Relaxed structures: Pm-3m K3OI(100) on Fm-3m CaO(100)

2 cells of K3OI(100) on 5 of CaO(100), with [01-1] along [01-3]; the film is strained by +1.9% and +1.9% in the plane and −0.6% along its normal. The learned potential PET-MAD placed the film on the substrate, for up to three pairs of terminations. DFT then relaxed up to 6 Å on each side of the interface, with the rest of the substrate held and the rest of the film rigid, and the same atoms of each slab alone.

The interface (40 Ca, 8 I, 24 K and 48 O atoms), relaxed in r2SCAN+rVV10:
120
Lattice="3.3892 6.7783 0 -6.7783 3.3892 0 0 0 51.2" pbc="T T F"
Ca -1.694 1.692 6.688
O -3.39 3.386 6.719
O -0.001 3.386 6.719
Ca -5.083 5.081 6.688
Ca -1.694 5.081 6.688
Ca 1.696 5.081 6.688
O -3.39 6.775 6.719
O -0.001 6.775 6.719
O 3.389 6.775 6.719
Ca -1.694 8.47 6.688
O -1.695 1.694 9.064
Ca -6.778 3.388 9.054
Ca -3.389 3.388 9.054
Ca 0.001 3.388 9.054
O -5.085 5.084 9.064
O -1.695 5.084 9.064
O 1.694 5.084 9.064
Ca -3.389 6.777 9.054
Ca 0.001 6.777 9.054
O -1.695 8.473 9.064
O 0 0 11.446
Ca -1.695 1.695 11.446
O -3.389 3.389 11.446
O 0 3.389 11.446
Ca -5.084 5.084 11.446
Ca -1.695 5.084 11.446
Ca 1.695 5.084 11.446
O -3.389 6.778 11.446
O 0 6.778 11.446
Ca -1.695 8.473 11.446
Ca 0 0 13.842
O -1.695 1.695 13.842
Ca -3.389 3.389 13.842
Ca 0 3.389 13.842
O -5.084 5.084 13.842
O -1.695 5.084 13.842
O 1.695 5.084 13.842
Ca -3.389 6.778 13.842
Ca 0 6.778 13.842
O -1.695 8.473 13.842
O 0 0 16.239
Ca -1.695 1.695 16.239
O -3.389 3.389 16.239
O 0 3.389 16.239
Ca -5.084 5.084 16.239
Ca -1.695 5.084 16.239
Ca 1.695 5.084 16.239
O -3.389 6.778 16.239
O 0 6.778 16.239
Ca -1.695 8.473 16.239
Ca 0 0 18.636
O -1.695 1.695 18.636
Ca -3.389 3.389 18.636
Ca 0 3.389 18.636
O -5.084 5.084 18.636
O -1.695 5.084 18.636
O 1.695 5.084 18.636
Ca -3.389 6.778 18.636
Ca 0 6.778 18.636
O -1.695 8.473 18.636
O -0.016 0.012 21.028
Ca -1.663 1.721 21.047
O -3.378 3.405 21.025
O -0.001 3.388 20.998
Ca -5.113 5.117 21.049
Ca -1.668 5.052 21.047
Ca 1.661 5.055 21.049
O -3.403 6.764 21.029
O 0.015 6.765 21.026
Ca -1.696 8.473 20.954
O -1.692 8.475 23.172
Ca -3.426 3.371 23.317
Ca -3.353 6.801 23.328
Ca -0.022 6.811 23.321
Ca -3.37 10.129 23.323
O -1.74 1.666 23.473
O -5.061 5.041 23.479
O -1.724 5.124 23.473
O 1.732 5.107 23.479
Ca -0.01 3.383 23.875
O -0.036 3.371 26.157
K -2.454 2.123 26.263
K -5.568 4.342 26.27
K -1.291 5.784 26.265
K -4.402 8.012 26.27
O -1.745 8.445 26.424
K -0.04 3.37 28.893
I -3.432 5.054 28.977
I 1.649 6.757 28.975
K -1.737 8.447 28.959
K -2.581 2.514 31.537
O -0.04 3.365 31.537
K -5.988 4.21 31.537
K -0.905 5.905 31.537
K -4.275 7.598 31.537
O -1.735 8.449 31.537
K -0.043 3.365 34.151
I -3.432 5.058 34.152
I 1.652 6.752 34.152
K -1.738 8.449 34.151
K -2.581 2.514 36.766
O -0.04 3.365 36.766
K -5.988 4.21 36.765
K -0.905 5.905 36.765
K -4.275 7.598 36.766
O -1.735 8.449 36.766
K -0.043 3.365 39.38
I -3.432 5.058 39.381
I 1.652 6.752 39.381
K -1.738 8.449 39.38
K -2.582 2.512 41.952
O -0.042 3.363 42.017
K -5.974 4.213 41.955
K -0.891 5.907 41.955
K -4.277 7.596 41.952
O -1.736 8.447 42.017
I -3.437 5.054 44.402
I 1.647 6.749 44.402
K -0.044 3.36 44.522
K -1.739 8.444 44.522

The strained slab of Pm-3m K3OI(100) alone (8 I, 24 K and 8 O atoms), relaxed in r2SCAN+rVV10:
40
Lattice="3.3892 6.7783 0 -6.7783 3.3892 0 0 0 32" pbc="T T F"
K -2.586 2.508 6.867
K -5.99 4.205 6.87
K -0.906 5.9 6.87
K -4.28 7.592 6.867
O -0.049 3.355 6.986
O -1.743 8.439 6.986
K -0.048 3.359 9.548
I -3.437 5.049 9.485
I 1.647 6.743 9.485
K -1.742 8.443 9.548
K -2.584 2.509 12.148
O -0.043 3.36 12.148
K -5.991 4.205 12.147
K -0.908 5.9 12.147
K -4.278 7.592 12.148
O -1.738 8.444 12.148
K -0.046 3.36 14.762
I -3.434 5.053 14.763
I 1.649 6.747 14.763
K -1.741 8.444 14.762
K -2.584 2.509 17.376
O -0.043 3.36 17.376
K -5.991 4.205 17.376
K -0.908 5.9 17.376
K -4.278 7.592 17.376
O -1.738 8.444 17.376
K -0.046 3.36 19.991
I -3.434 5.053 19.991
I 1.649 6.747 19.991
K -1.741 8.444 19.991
K -2.585 2.507 22.563
O -0.045 3.358 22.628
K -5.978 4.208 22.565
K -0.894 5.902 22.565
K -4.279 7.591 22.563
O -1.739 8.442 22.628
I -3.44 5.049 25.012
I 1.644 6.743 25.012
K -0.047 3.355 25.133
K -1.742 8.439 25.133

The interface (40 Ca, 8 I, 24 K and 48 O atoms), relaxed in r2SCAN+rVV10:
120
Lattice="3.3892 6.7783 0 -6.7783 3.3892 0 0 0 51.2" pbc="T T F"
Ca -1.694 1.692 6.53
Ca -5.083 5.081 6.53
Ca -1.694 5.081 6.53
Ca 1.696 5.081 6.53
Ca -1.694 8.47 6.53
O -3.39 3.386 6.561
O -0.001 3.386 6.561
O -3.39 6.775 6.561
O -0.001 6.775 6.561
O 3.389 6.775 6.561
O -1.695 1.694 8.906
Ca -6.778 3.388 8.896
Ca -3.389 3.388 8.896
Ca 0.001 3.388 8.896
O -5.085 5.084 8.906
O -1.695 5.084 8.906
O 1.694 5.084 8.906
Ca -3.389 6.777 8.896
Ca 0.001 6.777 8.896
O -1.695 8.473 8.906
O 0 0 11.288
Ca -1.695 1.695 11.288
O -3.389 3.389 11.288
O 0 3.389 11.288
Ca -5.084 5.084 11.288
Ca -1.695 5.084 11.288
Ca 1.695 5.084 11.288
O -3.389 6.778 11.288
O 0 6.778 11.288
Ca -1.695 8.473 11.288
Ca 0 0 13.684
O -1.695 1.695 13.684
Ca -3.389 3.389 13.684
Ca 0 3.389 13.684
O -5.084 5.084 13.684
O -1.695 5.084 13.684
O 1.695 5.084 13.684
Ca -3.389 6.778 13.684
Ca 0 6.778 13.684
O -1.695 8.473 13.684
O 0 0 16.081
Ca -1.695 1.695 16.081
O -3.389 3.389 16.081
O 0 3.389 16.081
Ca -5.084 5.084 16.081
Ca -1.695 5.084 16.081
Ca 1.695 5.084 16.081
O -3.389 6.778 16.081
O 0 6.778 16.081
Ca -1.695 8.473 16.081
Ca 0 0 18.477
O -1.695 1.695 18.477
Ca -3.389 3.389 18.477
Ca 0 3.389 18.477
O -5.084 5.084 18.477
O -1.695 5.084 18.477
O 1.695 5.084 18.477
Ca -3.389 6.778 18.477
Ca 0 6.778 18.477
O -1.695 8.473 18.477
O 0.001 6.78 20.833
Ca -1.684 1.698 20.861
O -6.768 3.393 20.887
O -3.394 3.397 20.887
O 0.002 3.379 20.882
Ca -5.085 5.083 20.902
Ca -1.708 5.081 20.853
Ca 1.699 5.073 20.854
O -3.398 6.776 20.882
Ca -1.696 8.487 20.861
Ca 0.002 6.773 23.111
O -1.696 1.664 23.184
Ca -0.03 3.411 23.249
O -1.693 5.119 23.16
O 1.665 5.08 23.165
Ca -3.373 6.805 23.25
O -1.66 8.467 23.184
Ca -3.363 3.379 23.269
Ca 3.372 6.75 23.271
O -5.087 5.089 23.351
K -5.173 5.242 26.388
I -1.792 3.567 26.54
K -0.109 6.991 26.49
I -3.472 8.668 26.548
O -5.176 5.272 28.94
K -0.93 1.037 28.994
K -4.33 2.741 29
K 0.758 4.417 28.981
K -2.643 6.114 28.993
O -0.096 6.967 28.95
I -1.787 3.578 31.573
K -5.177 5.274 31.572
K -0.093 6.969 31.572
I -3.481 8.662 31.573
K -0.936 1.034 34.187
K -4.344 2.73 34.186
K 0.74 4.425 34.186
O -5.174 5.274 34.187
K -2.631 6.118 34.187
O -0.09 6.969 34.187
I -1.787 3.578 36.802
K -5.177 5.274 36.801
K -0.093 6.969 36.801
I -3.481 8.662 36.802
K -0.936 1.034 39.416
K -4.344 2.73 39.415
K 0.74 4.425 39.415
O -5.174 5.274 39.415
K -2.631 6.118 39.416
O -0.09 6.969 39.415
K -5.185 5.27 42.015
K -0.101 6.964 42.015
I -1.788 3.573 42.079
I -3.483 8.657 42.079
O -5.178 5.269 44.577
O -0.094 6.963 44.577
K -0.937 1.03 44.698
K -4.339 2.73 44.693
K 0.745 4.424 44.693
K -2.632 6.114 44.698

The strained slab of Pm-3m K3OI(100) alone (8 I, 24 K and 8 O atoms), relaxed in r2SCAN+rVV10:
40
Lattice="3.3892 6.7783 0 -6.7783 3.3892 0 0 0 32" pbc="T T F"
K -5.178 5.27 6.875
K -0.094 6.965 6.875
I -1.793 3.575 6.981
I -3.487 8.659 6.981
K -0.935 1.037 9.431
K -4.336 2.731 9.432
K 0.748 4.425 9.432
O -5.176 5.274 9.376
K -2.63 6.12 9.431
O -0.092 6.969 9.376
I -1.785 3.58 12
K -5.176 5.276 11.999
K -0.092 6.971 11.999
I -3.48 8.663 12
K -0.935 1.036 14.614
K -4.342 2.732 14.613
K 0.741 4.427 14.613
O -5.173 5.276 14.614
K -2.629 6.12 14.614
O -0.089 6.971 14.614
I -1.785 3.58 17.229
K -5.176 5.276 17.228
K -0.092 6.971 17.228
I -3.48 8.663 17.229
K -0.935 1.036 19.843
K -4.342 2.732 19.842
K 0.741 4.427 19.842
O -5.173 5.276 19.842
K -2.629 6.12 19.843
O -0.089 6.971 19.842
K -5.183 5.272 22.442
K -0.099 6.966 22.442
I -1.787 3.575 22.506
I -3.482 8.659 22.506
O -5.177 5.271 25.004
O -0.093 6.965 25.004
K -0.936 1.032 25.125
K -4.337 2.732 25.12
K 0.746 4.426 25.12
K -2.63 6.116 25.125
